Relaxed structures from a DFT study of K in place of Li at the 180° domain wall on (11-20) in R3c LiNbO3

They can include metastable forms and reference structures, such as a clean host or a free molecule. Learned potentials proposed many of the starting structures, and made any amorphous part.

The defect with the wall at one place (KLi43Nb44O132), relaxed in r2SCAN+rVV10:
220
Lattice="9.2254 2.9541 0 -9.2254 5.9081 0 4.6119 1.4767 28.1051" pbc="T T T"
O -1.575 2.261 0.291
O 3.048 4.905 0.337
O -6.188 5.215 0.293
O -1.564 7.86 0.338
O 3.146 2.053 0.614
O -1.467 5.006 0.613
Nb 4.091 3.547 1.233
Nb -0.519 6.5 1.231
Nb -2.814 3.521 1.296
Li 0.182 3.582 1.321
Li 7.044 3.585 1.284
Nb -7.423 6.472 1.297
Li -4.429 6.534 1.324
Li 2.436 6.538 1.285
O 5.468 4.99 1.952
O 0.855 7.945 1.952
O 0.879 1.945 2.244
O 5.451 2.277 2.196
O -3.731 4.899 2.247
O 0.84 5.231 2.193
O -1.42 3.406 2.807
O -6.032 6.36 2.807
O 3.188 3.759 2.917
O -1.426 6.713 2.917
O 7.784 3.514 3.137
O 3.175 6.465 3.137
Nb -0.521 2.04 3.798
Li 2.492 2.086 3.793
Nb -5.138 4.995 3.806
Li -2.121 5.04 3.795
Nb 1.775 4.999 3.814
Li 4.765 4.99 3.818
Nb -2.834 7.948 3.813
Li 0.153 7.942 3.818
O 0.885 3.493 4.478
O -3.727 6.447 4.484
O 0.88 0.768 4.693
O -3.732 3.727 4.705
O 5.524 3.403 4.812
O 0.908 6.361 4.804
O -1.413 2.263 5.448
O 3.211 4.889 5.374
O -6.026 5.213 5.447
O -1.401 7.843 5.373
O 3.195 2.019 5.679
O -1.419 4.978 5.681
Li 0.16 3.538 6.346
Nb 4.089 3.531 6.337
Li 7.091 3.542 6.348
Nb -0.525 6.488 6.345
Li 2.473 6.5 6.344
Nb 1.764 0.59 6.353
Nb -2.83 3.529 6.352
Li -4.447 6.495 6.356
O 5.513 4.976 7.024
O 0.9 7.929 7.024
O 0.901 5.185 7.223
O 0.884 1.939 7.31
O 5.51 2.252 7.256
O -3.701 4.88 7.346
O -1.404 3.411 7.916
O -6.018 6.358 7.902
O 3.224 3.713 8.002
O -1.411 6.692 7.994
O 7.812 3.506 8.244
O 3.206 6.442 8.243
Nb -0.535 2.068 8.916
Li 2.476 2.07 8.869
Nb 6.396 2.059 8.901
Nb -5.131 5.016 8.877
Li -2.121 5.021 8.889
Nb 1.776 4.989 8.875
Li 4.78 5.015 8.898
Li 0.182 7.983 8.914
O 0.898 3.484 9.58
O -3.701 6.448 9.561
O 10.157 3.8 9.73
O 0.823 6.28 9.801
O 5.507 6.675 9.83
O 5.516 3.413 9.904
O 3.2 4.877 10.482
O -1.428 7.83 10.456
O 3.271 8.19 10.544
O 7.806 5.199 10.58
O 3.225 2.029 10.77
O -1.421 4.937 10.774
Nb 1.831 0.629 11.383
Nb 4.123 3.551 11.443
Nb -0.542 6.467 11.423
Li 2.474 6.515 11.446
Li 0.176 3.544 11.497
Li 7.116 3.514 11.482
Li -4.404 6.499 11.464
Nb 6.393 6.487 11.468
O 0.941 7.891 11.716
O 5.487 4.988 12.157
O 5.511 2.277 12.398
O 0.873 5.285 12.422
O 0.834 1.801 12.497
O -3.756 4.863 12.483
O -6.104 6.33 13.047
O -1.431 3.453 13.069
O 3.183 3.707 13.096
O -1.462 6.697 13.058
O 7.765 3.535 13.397
O 3.101 6.498 13.395
Li 2.505 2.073 14.009
Nb 1.865 4.942 14.045
Li -2.074 5.074 14.031
K 0.719 7.965 14.028
Nb 4.138 7.968 14.045
Nb 6.446 2.077 14.056
Li 4.816 5.038 14.076
Nb 8.675 5.052 14.075
O 0.897 3.439 14.616
O -3.767 6.479 14.676
O 5.415 3.39 15.027
O 5.284 6.714 15.065
O 9.875 3.992 15.294
O 0.767 5.973 15.251
O 3.158 4.82 15.591
O -1.516 7.742 15.65
O 2.986 8.189 15.643
O 7.58 5.213 15.669
O 3.023 2.113 15.976
O -1.703 5.068 16.009
Li 8.275 3.549 16.622
Li 3.608 6.515 16.619
Li 1.247 3.598 16.665
Nb 4.332 3.592 16.652
Nb 11.253 3.638 16.666
Li -3.315 6.507 16.652
Nb -0.346 6.527 16.726
Nb 6.585 6.544 16.664
O 5.249 5.089 17.339
O 0.663 8.019 17.279
O 5.258 2.221 17.622
O 5.225 7.813 17.562
O 9.943 4.907 17.672
O 0.558 5.135 17.755
O 2.936 3.733 18.169
O -1.702 6.646 18.23
O 7.528 6.311 18.306
O 2.917 9.295 18.341
O 7.575 3.602 18.521
O 2.921 6.569 18.522
Li 3.632 2.105 19.194
Nb 6.637 2.14 19.199
Li -0.975 5.031 19.208
Nb 2.017 5.071 19.176
Li 5.947 5.081 19.22
Li 1.337 8.028 19.203
Nb 4.328 8.034 19.221
Nb 8.956 5.084 19.252
O 0.613 3.62 19.94
O -3.996 6.575 19.874
O 5.23 3.387 20.087
O 0.637 6.368 20.123
O 9.812 3.702 20.227
O 5.211 6.677 20.2
O 2.919 4.849 20.832
O 7.501 5.183 20.78
O -1.694 7.818 20.84
O 2.91 8.134 20.776
O 2.924 2.131 21.077
O -1.691 5.097 21.082
Li 8.256 3.573 21.748
Li 3.636 6.52 21.736
Nb 2.031 9.492 21.746
Li 1.353 3.591 21.775
Nb 4.33 3.594 21.751
Li -3.265 6.542 21.757
Nb -0.268 6.547 21.758
Nb 6.641 6.55 21.752
O 5.219 5.1 22.418
O 0.611 8.056 22.44
O 5.213 2.241 22.723
O 9.846 4.868 22.664
O 0.599 5.19 22.736
O 5.226 7.82 22.657
O 2.903 3.722 23.287
O -1.716 6.677 23.292
O 7.537 6.351 23.406
O 2.924 9.303 23.405
O 7.537 3.633 23.62
O 2.927 6.581 23.618
Li 3.655 2.136 24.279
Nb 6.644 2.129 24.284
Li 5.926 5.039 24.306
Li -0.958 5.091 24.28
Nb 2.032 5.082 24.288
Nb 8.944 5.086 24.298
Li 1.315 7.997 24.312
Nb 4.327 8.042 24.298
O 0.635 3.614 24.967
O -3.98 6.569 24.963
O 5.232 3.367 25.185
O 0.625 6.321 25.188
O 9.837 3.72 25.299
O 5.225 6.675 25.296
O 2.968 4.847 25.908
O 7.539 5.18 25.86
O -1.645 7.802 25.908
O 2.926 8.133 25.858
O 12.177 5.088 26.15
O 7.564 8.044 26.149
Li 1.373 3.542 26.818
Li 8.235 3.545 26.779
Nb 11.231 3.607 26.804
Li -3.241 6.496 26.815
Li 3.624 6.499 26.779
Nb 6.618 6.56 26.801
Nb 4.327 3.58 26.869
Nb -0.287 6.536 26.867
O 5.273 5.074 27.489
O 0.66 8.027 27.491
O 5.371 2.22 27.765
O 9.996 4.865 27.812
O 0.756 5.175 27.765
O 5.381 7.821 27.81

The defect with the wall at one place (KLi43Nb44O132), relaxed in r2SCAN+rVV10:
220
Lattice="9.2254 2.9541 0 -9.2254 5.9081 0 4.6119 1.4767 28.1051" pbc="T T T"
O -1.574 2.259 0.293
O 3.053 4.902 0.334
O -6.187 5.214 0.295
O -1.558 7.857 0.337
O 3.146 2.051 0.613
O -1.466 5.005 0.612
Nb 4.091 3.543 1.238
Nb -0.517 6.494 1.236
Nb -2.816 3.52 1.294
Li 0.181 3.576 1.321
Li 7.047 3.584 1.286
Nb -7.426 6.47 1.294
Li -4.431 6.531 1.324
Li 2.441 6.536 1.286
O 5.468 4.988 1.951
O 0.855 7.942 1.952
O 0.878 1.943 2.245
O 5.451 2.275 2.194
O -3.731 4.897 2.248
O 0.84 5.228 2.191
O -1.42 3.404 2.807
O -6.033 6.359 2.807
O 3.185 3.756 2.916
O -1.429 6.711 2.915
O 7.781 3.51 3.138
O 3.172 6.462 3.138
Nb -0.524 2.038 3.798
Li 2.486 2.082 3.793
Nb -5.142 4.994 3.806
Li -2.125 5.036 3.794
Nb 1.771 5 3.818
Li 4.763 4.991 3.817
Nb -2.839 7.948 3.816
Li 0.15 7.944 3.819
O 0.882 3.493 4.479
O -3.731 6.447 4.484
O 0.877 0.766 4.693
O -3.735 3.725 4.703
O 5.515 3.401 4.812
O 0.9 6.359 4.804
O -1.417 2.261 5.446
O 3.203 4.89 5.376
O -6.03 5.211 5.446
O -1.409 7.844 5.374
O 3.189 2.019 5.681
O -1.426 4.979 5.68
Li 0.151 3.536 6.345
Nb 4.081 3.532 6.339
Li 7.085 3.543 6.35
Nb -0.536 6.489 6.349
Li 2.467 6.502 6.347
Nb 1.759 0.588 6.355
Nb -2.836 3.529 6.352
Li -4.456 6.492 6.357
O 5.507 4.974 7.023
O 0.893 7.925 7.023
O 0.889 5.185 7.228
O 0.879 1.938 7.304
O 5.497 2.251 7.26
O -3.71 4.878 7.341
O -1.41 3.411 7.911
O -6.023 6.355 7.9
O 3.219 3.717 8.007
O -1.419 6.693 7.999
O 7.799 3.5 8.246
O 3.194 6.437 8.249
Nb -0.546 2.067 8.914
Li 2.477 2.07 8.868
Nb 6.379 2.065 8.907
Nb -5.137 5.011 8.88
Li -2.126 5.019 8.893
Nb 1.763 4.988 8.876
Li 4.781 5.011 8.898
Li 0.175 7.978 8.91
O 0.892 3.478 9.577
O -3.707 6.444 9.561
O 10.152 3.789 9.716
O 0.814 6.274 9.816
O 5.502 6.669 9.82
O 5.494 3.404 9.918
O 3.177 4.879 10.506
O -1.446 7.83 10.472
O 3.263 8.191 10.541
O 7.799 5.19 10.566
O 3.222 2.033 10.779
O -1.416 4.936 10.779
Nb 1.811 0.645 11.373
Nb -0.557 6.477 11.429
Li 0.147 3.535 11.498
Li 7.103 3.533 11.484
Nb 4.096 3.567 11.466
Li -4.43 6.484 11.457
Li 2.473 6.532 11.458
Nb 6.373 6.5 11.473
O 0.934 7.897 11.726
O 5.483 4.974 12.159
O 5.491 2.259 12.409
O 0.849 1.833 12.467
O -3.745 4.869 12.461
O 0.877 5.296 12.463
O -1.421 3.425 13.035
O -6.092 6.314 13.039
O 3.176 3.681 13.14
O -1.458 6.672 13.078
O 7.772 3.515 13.405
O 3.134 6.483 13.404
Nb -2.817 7.955 14.038
K 0.681 7.955 14.037
Li 2.463 1.992 14.089
Nb 1.843 4.924 14.058
Li -2.148 4.998 14.062
Li 4.857 5.018 14.122
Nb 8.646 5.04 14.077
Nb 4.082 7.973 14.065
O 0.809 3.522 14.669
O -3.75 6.454 14.702
O 5.462 6.722 14.99
O 5.539 3.368 15.09
O 10.11 4.071 15.144
O 0.984 6.051 15.358
O 3.286 4.844 15.584
O 7.704 5.235 15.693
O -1.438 7.759 15.654
O 3.076 8.21 15.654
O 3.227 2.012 15.98
O -1.466 4.964 15.979
Nb 4.147 3.514 16.639
Li 7.131 3.542 16.582
Li 0.146 3.574 16.612
Li 2.575 6.509 16.55
Li -4.43 6.563 16.596
Nb -0.508 6.449 16.655
Nb 6.388 6.516 16.684
Nb 11.035 3.612 16.752
O 5.453 5.002 17.303
O 0.824 7.989 17.25
O 5.385 2.254 17.622
O 5.317 7.86 17.57
O 9.989 4.955 17.663
O 0.652 5.147 17.769
O 3.074 3.712 18.248
O 7.651 6.32 18.238
O -1.541 6.638 18.296
O 3.067 9.318 18.254
O 7.6 3.587 18.546
O 2.948 6.553 18.527
Li 3.695 2.08 19.234
Li -0.922 5.01 19.223
Li 5.943 5.027 19.245
Nb 2.01 5.061 19.167
Nb -2.574 8.018 19.179
Li 1.302 7.977 19.243
Nb 4.316 8.03 19.245
Nb 8.917 5.104 19.271
O -3.957 6.553 19.881
O 0.641 3.605 19.952
O 5.276 3.362 20.122
O 9.838 3.697 20.202
O 0.688 6.343 20.161
O 5.237 6.657 20.177
O 2.925 8.146 20.742
O 7.517 5.189 20.764
O 2.938 4.832 20.853
O -1.674 7.799 20.86
O 2.949 2.122 21.076
O -1.668 5.085 21.08
Li 8.242 3.562 21.741
Nb 11.247 3.606 21.739
Li 3.62 6.511 21.735
Li 1.367 3.613 21.783
Nb 4.338 3.61 21.751
Li -3.253 6.567 21.763
Nb -0.267 6.561 21.768
Nb 6.638 6.57 21.76
O 5.238 5.104 22.426
O 0.628 8.057 22.444
O 5.235 7.818 22.644
O 5.213 2.242 22.742
O 9.857 4.866 22.655
O 0.597 5.189 22.756
O 2.908 3.712 23.3
O -1.711 6.668 23.304
O 7.549 6.347 23.397
O 2.934 9.293 23.387
O 7.548 3.628 23.616
O 2.936 6.575 23.614
Li 3.666 2.131 24.273
Nb 6.643 2.13 24.279
Li 5.937 5.038 24.311
Li -0.943 5.088 24.281
Nb 2.035 5.078 24.283
Nb 8.95 5.08 24.303
Li 1.329 7.995 24.314
Nb 4.328 8.04 24.299
O 0.638 3.607 24.97
O -3.978 6.563 24.963
O 5.243 3.368 25.192
O 0.633 6.322 25.194
O 9.844 3.716 25.293
O 5.231 6.674 25.289
O 2.931 8.135 25.848
O 2.968 4.846 25.913
O 7.544 5.181 25.851
O -1.646 7.8 25.91
O 12.182 5.085 26.147
O 7.569 8.041 26.148
Li 1.373 3.544 26.819
Li 8.232 3.545 26.78
Nb 11.235 3.61 26.81
Li -3.239 6.498 26.814
Li 3.621 6.5 26.778
Nb 6.621 6.562 26.803
Nb 4.326 3.584 26.867
Nb -0.287 6.541 26.864
O 5.277 5.073 27.489
O 0.665 8.027 27.491
O 5.368 2.219 27.766
O 9.999 4.861 27.808
O 0.753 5.175 27.767
O 5.383 7.817 27.806
